Relaxed structures: Fd-3m La2Hf2O7(110) on P21/c As2Se3(010)

2 cells of La2Hf2O7(110) on 3 of As2Se3(010), with [1-12] along [201]; the film is strained by −1.5% and −2.5% in the plane and +1.6% along its normal. The learned potential PET-MAD placed the film on the substrate, for up to three pairs of terminations. DFT then relaxed up to 6 Å on each side of the interface, with the rest of the substrate held and the rest of the film rigid, and the same atoms of each slab alone.

The strained slab of Fd-3m La2Hf2O7(110) alone (40 Hf, 40 La and 140 O atoms), relaxed in r2SCAN+rVV10:
220
Lattice="-4.4156 12.1222 0 -12.9189 0 0 0 0 33.6" pbc="T T F"
O -13.194 1.017 6.967
O -10.869 4.329 6.968
O -8.942 7.078 6.967
O -6.617 10.39 6.968
La -10.803 1.816 7.162
La -6.551 7.877 7.162
Hf -8.997 5.068 7.339
Hf -4.745 11.129 7.339
O -8.592 3.021 7.564
O -6.935 5.39 7.568
O -4.341 9.082 7.564
O -15.602 11.451 7.568
O -9.03 0.573 8.612
O -4.778 6.634 8.612
La -1.266 1.956 8.968
O -11.807 2.515 9.039
O -5.97 2.95 9.003
La -12.09 4.94 8.972
La -9.933 8.017 8.968
O -7.556 8.576 9.039
O -14.637 9.011 9.003
La -7.839 11.001 8.972
O -3.346 1.119 9.061
Hf -7.769 2.056 9.145
O -14.427 4.351 9.08
Hf -5.744 4.945 9.146
O -12.014 7.18 9.061
Hf -3.518 8.117 9.145
O -10.175 10.412 9.08
Hf -14.412 11.006 9.146
O -9.539 5.448 9.16
O -5.288 11.509 9.16
O -6.846 0.929 10.629
O -8.719 2.928 10.633
O -4.365 4.465 10.627
O -6.889 5.535 10.636
O -2.595 6.99 10.629
O -4.468 8.989 10.633
O -13.032 10.526 10.627
O -15.556 11.597 10.636
La -4.493 1.919 10.855
Hf -2.343 4.932 10.859
La -13.161 7.98 10.855
Hf -11.01 10.993 10.859
Hf -8.887 4.99 11.1
Hf -4.635 11.051 11.1
La -11.117 2.031 11.161
La -6.865 8.092 11.161
O -0.411 0.917 11.397
O -2.194 2.962 11.382
O -10.823 4.492 11.397
O -13.359 5.465 11.383
O -9.078 6.978 11.397
O -10.861 9.023 11.382
O -6.571 10.553 11.397
O -9.107 11.526 11.383
O -9.905 1.186 12.944
La -7.696 1.867 12.939
O -5.548 2.654 12.898
O -8.142 4.468 12.93
La -5.541 4.941 12.94
O -3.064 5.435 12.923
O -5.653 7.247 12.944
La -3.445 7.928 12.939
O -14.216 8.715 12.898
O -3.89 10.529 12.93
La -14.209 11.002 12.94
O -11.731 11.496 12.923
O -3.078 0.929 12.969
Hf -1.34 1.96 12.953
O -12.441 2.958 12.958
Hf -12.123 5.006 12.954
O -11.746 6.99 12.969
Hf -10.007 8.021 12.953
O -8.19 9.019 12.958
Hf -7.872 11.067 12.954
O -0.403 0.928 14.53
O -2.188 2.951 14.531
O -10.832 4.484 14.531
O -13.345 5.457 14.532
O -9.07 6.989 14.53
O -10.855 9.012 14.531
O -6.58 10.545 14.531
O -9.094 11.518 14.532
La -10.985 1.941 14.871
La -4.524 1.94 14.873
Hf -8.86 4.971 14.872
Hf -2.4 4.97 14.872
La -13.191 8.001 14.873
La -6.734 8.002 14.871
Hf -11.067 11.031 14.872
Hf -4.609 11.032 14.872
O -6.864 0.926 15.215
O -8.647 2.952 15.213
O -4.372 4.483 15.214
O -6.888 5.457 15.214
O -2.613 6.987 15.215
O -4.395 9.013 15.213
O -13.039 10.544 15.214
O -15.555 11.518 15.214
O -9.539 0.929 16.802
O -3.464 1.2 16.801
Hf -7.755 1.939 16.8
La -1.295 1.941 16.8
O -12.045 2.679 16.802
O -5.973 2.952 16.8
O -1.714 4.495 16.8
La -12.088 4.971 16.8
Hf -5.63 4.971 16.8
O -9.545 5.448 16.8
O -5.288 6.99 16.802
O -12.131 7.261 16.801
La -9.962 8.003 16.8
Hf -3.504 8 16.8
O -7.793 8.74 16.802
O -14.64 9.013 16.8
O -10.382 10.556 16.8
Hf -14.297 11.032 16.8
La -7.836 11.032 16.8
O -5.294 11.509 16.8
O -6.863 0.928 18.387
O -8.647 2.951 18.387
O -4.372 4.484 18.387
O -6.886 5.457 18.389
O -2.611 6.989 18.387
O -4.396 9.012 18.387
O -13.04 10.545 18.387
O -15.553 11.518 18.389
La -10.984 1.94 18.729
La -4.526 1.941 18.728
Hf -8.859 4.97 18.728
Hf -2.401 4.971 18.728
La -13.193 8.002 18.728
La -6.732 8.001 18.729
Hf -11.068 11.032 18.728
Hf -4.607 11.031 18.728
O -0.405 0.926 19.071
O -2.187 2.952 19.07
O -10.831 4.483 19.071
O -13.347 5.457 19.07
O -9.072 6.987 19.071
O -10.854 9.013 19.07
O -6.58 10.544 19.071
O -9.095 11.518 19.07
O -3.08 0.929 20.658
O -9.923 1.2 20.657
La -7.755 1.941 20.657
Hf -1.296 1.939 20.656
O -5.586 2.679 20.658
O -12.432 2.952 20.656
O -8.174 4.495 20.657
Hf -12.089 4.971 20.656
La -5.628 4.971 20.657
O -3.086 5.448 20.657
O -11.747 6.99 20.658
O -5.672 7.261 20.657
Hf -9.963 8 20.656
La -3.503 8.003 20.657
O -14.253 8.74 20.658
O -8.181 9.013 20.656
O -3.922 10.556 20.657
La -14.296 11.032 20.657
Hf -7.838 11.032 20.656
O -11.753 11.509 20.657
O -0.382 0.915 22.204
O -2.176 2.959 22.206
O -10.812 4.464 22.205
O -13.351 5.444 22.206
O -9.049 6.976 22.204
O -10.843 9.02 22.206
O -6.56 10.525 22.205
O -9.099 11.505 22.206
La -11.116 2.032 22.473
Hf -8.893 4.993 22.531
La -6.864 8.093 22.473
Hf -4.642 11.055 22.531
La -4.483 1.909 22.687
Hf -2.363 4.944 22.685
La -13.151 7.971 22.687
Hf -11.03 11.005 22.685
O -6.847 0.934 22.954
O -8.698 2.932 22.952
O -4.373 4.46 22.955
O -6.889 5.514 22.95
O -2.595 6.995 22.954
O -4.447 8.993 22.952
O -13.041 10.521 22.955
O -15.556 11.575 22.95
O -9.569 5.465 24.43
O -5.317 11.526 24.43
O -3.354 1.123 24.489
Hf -7.759 2.054 24.453
O -14.451 4.364 24.5
Hf -5.744 4.932 24.451
O -12.021 7.184 24.489
Hf -3.507 8.115 24.453
O -10.199 10.425 24.5
Hf -14.411 10.993 24.451
La -1.302 1.995 24.642
O -11.816 2.517 24.567
O -5.953 2.934 24.609
La -12.143 4.959 24.641
La -9.969 8.056 24.642
O -7.564 8.578 24.567
O -14.62 8.996 24.609
La -7.891 11.02 24.641
O -9.04 0.576 24.969
O -4.788 6.637 24.969
O -8.604 3.029 26.019
O -6.95 5.393 26.016
O -4.352 9.09 26.019
O -15.617 11.455 26.016
Hf -9.014 5.075 26.25
Hf -4.762 11.136 26.25
La -10.825 1.824 26.431
La -6.574 7.885 26.431
O -13.213 1.026 26.628
O -10.889 4.342 26.626
O -8.961 7.088 26.628
O -6.638 10.403 26.626
